Relaxed crystal structures

NaSn3Te4 (Cmmm), relaxed in r2SCAN+rVV10:
{"group": "Cmmm", "cell": {"a": 9.022, "b": 12.523, "c": 4.35}, "sites": [["Na", "2a", 0, 0, 0], ["Sn", "2b", 0.5, 0, 0], ["Sn", "4f", 0.25, 0.25, 0.5], ["Te", "4h", 0.2545, 0, 0.5], ["Te", "4i", 0, 0.2505, 0]]}

RbSn3Te4 (Cmmm), relaxed in r2SCAN+rVV10:
{"group": "Cmmm", "cell": {"a": 9.546, "b": 12.958, "c": 4.357}, "sites": [["Rb", "2a", 0, 0, 0], ["Sn", "2b", 0.5, 0, 0], ["Sn", "4f", 0.25, 0.25, 0.5], ["Te", "4h", 0.2788, 0, 0.5], ["Te", "4i", 0, 0.2626, 0]]}

KPb3Te4 (Cmmm), relaxed in r2SCAN+rVV10:
{"group": "Cmmm", "cell": {"a": 9.503, "b": 13.109, "c": 4.473}, "sites": [["K", "2a", 0, 0, 0], ["Pb", "2b", 0.5, 0, 0], ["Pb", "4f", 0.25, 0.25, 0.5], ["Te", "4h", 0.2668, 0, 0.5], ["Te", "4i", 0, 0.2564, 0]]}

LiGe3Te4 (Cmmm), relaxed in r2SCAN+rVV10:
{"group": "Cmmm", "cell": {"a": 8.38, "b": 11.722, "c": 4.104}, "sites": [["Li", "2a", 0, 0, 0], ["Ge", "2b", 0.5, 0, 0], ["Ge", "4f", 0.25, 0.25, 0.5], ["Te", "4h", 0.2506, 0, 0.5], ["Te", "4i", 0, 0.2486, 0]]}

KGe3Te4 (Cmmm), relaxed in r2SCAN+rVV10:
{"group": "Cmmm", "cell": {"a": 9.019, "b": 12.284, "c": 4.113}, "sites": [["K", "2a", 0, 0, 0], ["Ge", "2b", 0.5, 0, 0], ["Ge", "4f", 0.25, 0.25, 0.5], ["Te", "4h", 0.2806, 0, 0.5], ["Te", "4i", 0, 0.2635, 0]]}

KSn3Te4 (Cmmm), relaxed in r2SCAN+rVV10:
{"group": "Cmmm", "cell": {"a": 9.387, "b": 12.816, "c": 4.34}, "sites": [["K", "2a", 0, 0, 0], ["Sn", "2b", 0.5, 0, 0], ["Sn", "4f", 0.25, 0.25, 0.5], ["Te", "4h", 0.2712, 0, 0.5], ["Te", "4i", 0, 0.2584, 0]]}

LiSn3Te4 (Cmmm), relaxed in r2SCAN+rVV10:
{"group": "Cmmm", "cell": {"a": 8.83, "b": 12.353, "c": 4.336}, "sites": [["Li", "2a", 0, 0, 0], ["Sn", "2b", 0.5, 0, 0], ["Sn", "4f", 0.25, 0.25, 0.5], ["Te", "4h", 0.2435, 0, 0.5], ["Te", "4i", 0, 0.2443, 0]]}

NaGe3Te4 (Cmmm), relaxed in r2SCAN+rVV10:
{"group": "Cmmm", "cell": {"a": 8.626, "b": 11.984, "c": 4.116}, "sites": [["Na", "2a", 0, 0, 0], ["Ge", "2b", 0.5, 0, 0], ["Ge", "4f", 0.25, 0.25, 0.5], ["Te", "4h", 0.2648, 0, 0.5], ["Te", "4i", 0, 0.2558, 0]]}

NaPb3Te4 (Cmmm), relaxed in r2SCAN+rVV10:
{"group": "Cmmm", "cell": {"a": 9.188, "b": 12.772, "c": 4.478}, "sites": [["Na", "2a", 0, 0, 0], ["Pb", "2b", 0.5, 0, 0], ["Pb", "4f", 0.25, 0.25, 0.5], ["Te", "4h", 0.2498, 0, 0.5], ["Te", "4i", 0, 0.248, 0]]}

KSn3Te4 (Cmmm), relaxed in PBEsol:
{"group": "Cmmm", "cell": {"a": 9.371, "b": 12.749, "c": 4.298}, "sites": [["K", "2a", 0, 0, 0], ["Sn", "2b", 0.5, 0, 0], ["Sn", "4f", 0.25, 0.25, 0.5], ["Te", "4h", 0.272, 0, 0.5], ["Te", "4i", 0, 0.2586, 0]]}
